Relaxed point defects in NaSrYWO6 (P21)

Each is one defect in a periodic cell, named by the atoms that it adds and removes. Nearby atoms may have rearranged, and its site needn't be the most stable one. Unless it was free, the lattice is the bulk crystal's, which may come from another functional.

W in place of one Sr atom (Na8O48Sr7W9Y8, charge +3, atomic moments summing to 0.9 μB), loosely relaxed in r2SCAN:
80
Lattice="-11.41 0 -0.0141 -5.7092 5.7643 8.1349 5.7092 5.7643 -8.1349" pbc="T T T"
O 3.938 5.728 -8.072
O -5.646 4.589 -6.447
O 0.145 4.718 -6.416
W -1.502 5.685 -6.085
W -7.115 5.786 -6.111
O 3.192 4.2 -5.919
O -3.047 6.722 -5.88
O 2.707 6.83 -5.943
O -2.404 4.119 -5.697
O -0.875 6.107 -4.358
O -6.739 5.917 -4.29
Na 1.502 5.686 -4.246
Na -4.4 6.069 -4.079
O 0.592 2.952 -4.012
Na -1.416 8.512 -3.959
O -4.666 8.645 -3.937
O 1.011 8.689 -3.835
O -4.947 3.037 -3.731
O -8.673 4.061 -2.692
W 1.319 2.899 -2.388
O -2.844 4.01 -2.264
O -3.119 7.098 -2.258
O -2.781 9.794 -2.29
O -8.518 9.874 -2.27
Y -1.353 5.774 -2.167
Y -7.192 5.704 -2.132
W -4.275 8.64 -2.1
W -4.274 2.882 -2.017
O -8.802 7.185 -2.036
W -9.991 8.692 -2.032
O -5.472 10.129 -1.781
O -5.727 7.375 -1.74
O 0.205 10.148 -1.7
O -0.029 7.45 -1.649
O 0.026 1.725 -1.534
O 0.345 4.29 -1.516
O -6.022 1.891 -1.284
O -5.63 4.255 -1.336
O -3.863 2.756 -0.107
O -3.933 8.616 -0.149
Sr -7.147 8.765 -0.138
Sr -10.027 0.085 -0.031
Sr -4.265 0.097 -0.018
Sr -4.24 5.943 -0.033
Sr -10.068 6.032 0.017
O -9.67 8.746 -0.046
Sr -1.403 8.822 -0.011
O -8.501 2.81 0.058
Sr -1.387 3.067 0.087
W -6.732 3.177 0.082
O -7.622 5.236 0.122
O -1.732 5.673 0.105
O -7.541 11.275 0.148
O -6.204 1.783 1.371
O -5.749 4.366 1.444
O -5.976 7.132 1.456
O -11.624 1.5 1.631
O -11.294 4.56 1.691
O -11.676 7.279 1.689
Y -4.317 8.65 2.009
Y -9.841 2.898 2.061
W -7.166 5.734 2.068
W -12.816 5.769 2.06
O -8.616 6.894 2.14
Y -4.255 2.847 2.162
O -2.944 6.871 2.242
Y -10.046 8.7 2.181
O -2.518 4.204 2.299
O -8.194 4.263 2.63
O -6.516 5.976 3.796
O -12.386 5.872 3.879
Na -12.944 8.554 3.883
Na -7.337 8.364 3.951
Na -12.756 2.941 4.086
Na -10.025 5.406 4.078
Na -4.114 5.574 4.086
O -14.68 7.165 5.688
O -9.124 7.018 5.798
Y -7.121 5.803 5.994
Y -12.863 5.871 6.064

W in place of one Y atom (Na8O48Sr8W9Y7, charge +3), loosely relaxed in r2SCAN:
80
Lattice="-11.41 0 -0.0141 -5.7092 5.7643 8.1349 5.7092 5.7643 -8.1349" pbc="T T T"
O -1.801 5.667 -7.997
O 0.075 4.585 -6.408
W -7.12 5.749 -6.078
W -1.447 5.733 -6.016
O 3.238 4.16 -5.867
O -2.979 6.823 -5.902
O 2.769 6.858 -5.864
O -6.651 5.806 -4.268
Na -7.059 8.433 -4.27
O -1.189 5.741 -4.081
Na -1.412 3.025 -3.956
Na -7.04 3.192 -4.009
Na -4.213 5.664 -4.016
Na -1.445 8.476 -4.012
O -4.69 2.977 -3.858
O 0.932 2.987 -3.88
Na 1.283 5.601 -3.919
O -4.685 8.67 -3.837
O 0.93 8.782 -3.835
O -8.581 4.063 -2.291
O -2.987 6.88 -2.305
O -9.046 7.023 -2.324
O -2.672 9.629 -2.273
O -8.355 9.702 -2.308
O -2.741 4.151 -2.248
W 1.429 2.814 -2.105
Y -7.148 5.818 -2.106
W -9.859 8.71 -2.107
W -4.264 2.923 -2.039
W -1.462 5.813 -2.026
W -4.299 8.726 -2.018
O -0.017 4.513 -1.871
O -0.316 7.238 -1.848
O -0.091 1.731 -1.676
O -5.482 4.369 -1.695
O -5.683 7.441 -1.679
O -5.753 1.73 -1.636
O 0.293 10.074 -1.629
O -5.352 10.184 -1.643
O -9.703 2.938 -0.181
O -1.785 5.661 -0.197
O -9.669 8.464 -0.187
O -3.893 2.869 -0.1
Sr -10.017 5.855 -0.082
O -3.843 8.493 -0.142
Sr -1.389 3.039 0.01
Sr -4.314 5.889 -0.014
Sr -1.369 8.822 -0.013
Sr -10.057 0.183 0.067
Sr -4.278 0.244 0.104
Sr -7.086 3.106 0.065
O -7.51 5.7 0.089
Sr -7.108 8.776 0.092
O -1.794 11.446 0.108
O -11.376 4.571 1.6
O -11.701 7.191 1.553
O -11.332 10.317 1.646
O -11.674 1.493 1.682
O -5.62 4.584 1.672
O -5.959 7.242 1.657
O -6.003 1.459 1.809
Y -9.967 2.91 2.122
W -7.132 5.769 2.072
Y -10.002 8.621 2.104
Y -4.254 8.641 2.111
Y -4.279 2.912 2.155
W -12.76 5.761 2.188
O -8.703 6.802 2.224
O -2.919 6.788 2.179
O -8.193 9.892 2.249
O -8.155 4.148 2.269
O -2.45 4.2 2.26
Na -4.345 5.719 3.918
O -12.284 5.869 3.916
O -6.688 5.886 3.869
Na -9.86 5.813 4.097
O -14.644 7.074 5.805
O -8.89 7.127 5.887
Y -7.125 5.759 6.027
Y -12.801 5.841 6.102

W in place of one Y atom (Na8O48Sr8W9Y7, charge +2, atomic moments summing to 0.9 μB), loosely relaxed in r2SCAN:
80
Lattice="-11.41 0 -0.0141 -5.7092 5.7643 8.1349 5.7092 5.7643 -8.1349" pbc="T T T"
O -1.782 5.677 -8.01
O 0.092 4.605 -6.399
W -7.126 5.742 -6.084
W -1.432 5.746 -6.006
O -2.982 6.815 -5.906
O 3.247 4.143 -5.847
O 2.755 6.839 -5.85
O -6.647 5.811 -4.272
Na -7.088 8.438 -4.26
O -1.168 5.773 -4.092
Na -7.019 3.137 -4.031
Na -1.437 3.058 -3.956
Na -4.196 5.668 -4.018
Na -1.425 8.449 -4.011
O -4.663 3.015 -3.866
O 0.911 2.975 -3.878
Na 1.292 5.632 -3.934
O -4.689 8.624 -3.838
O -8.561 4.033 -2.311
O -2.963 6.891 -2.283
O -9.017 7.017 -2.334
O -2.682 9.63 -2.292
O -8.398 9.682 -2.288
O -2.738 4.15 -2.19
W 1.423 2.817 -2.103
Y -7.145 5.807 -2.106
W -9.92 8.666 -2.095
W -4.253 2.932 -2.031
W -1.447 5.807 -2.04
W -4.299 8.721 -2.021
O 0.006 4.507 -1.863
O -0.227 7.294 -1.804
O -5.759 1.716 -1.681
O -0.096 1.726 -1.658
O -5.476 4.366 -1.675
O -5.674 7.426 -1.668
O -5.362 10.177 -1.669
O 0.275 10.076 -1.607
O -9.687 2.927 -0.182
O -9.643 8.467 -0.166
O -3.914 2.827 -0.082
O -1.74 5.692 -0.097
Sr -10.053 5.887 -0.079
O -3.849 8.511 -0.142
Sr -1.401 3.07 0.009
Sr -4.272 5.893 -0.014
Sr -1.363 8.775 -0.017
Sr -10.043 0.176 0.052
Sr -4.305 0.247 0.086
Sr -7.077 3.092 0.057
O -7.533 5.687 0.09
Sr -7.123 8.794 0.072
O -1.824 11.427 0.112
O -11.357 4.57 1.613
O -11.684 7.224 1.618
O -5.977 7.251 1.644
O -11.33 10.325 1.636
O -11.687 1.492 1.666
O -5.614 4.596 1.659
O -5.995 1.492 1.797
Y -9.97 2.911 2.121
W -12.782 5.762 2.116
W -7.135 5.766 2.066
Y -9.984 8.641 2.109
Y -4.263 8.642 2.114
Y -4.283 2.91 2.151
O -2.452 4.182 2.243
O -8.706 6.794 2.239
O -2.949 6.787 2.169
O -8.144 4.135 2.271
O -8.176 9.883 2.251
Na -4.339 5.694 3.919
O -12.339 5.852 3.877
O -6.682 5.879 3.865
Na -9.921 5.899 4.092
O -4.775 3.045 4.291
O -14.666 7.062 5.797
O -8.876 7.137 5.883
Y -7.125 5.753 6.026
Y -12.826 5.822 6.068
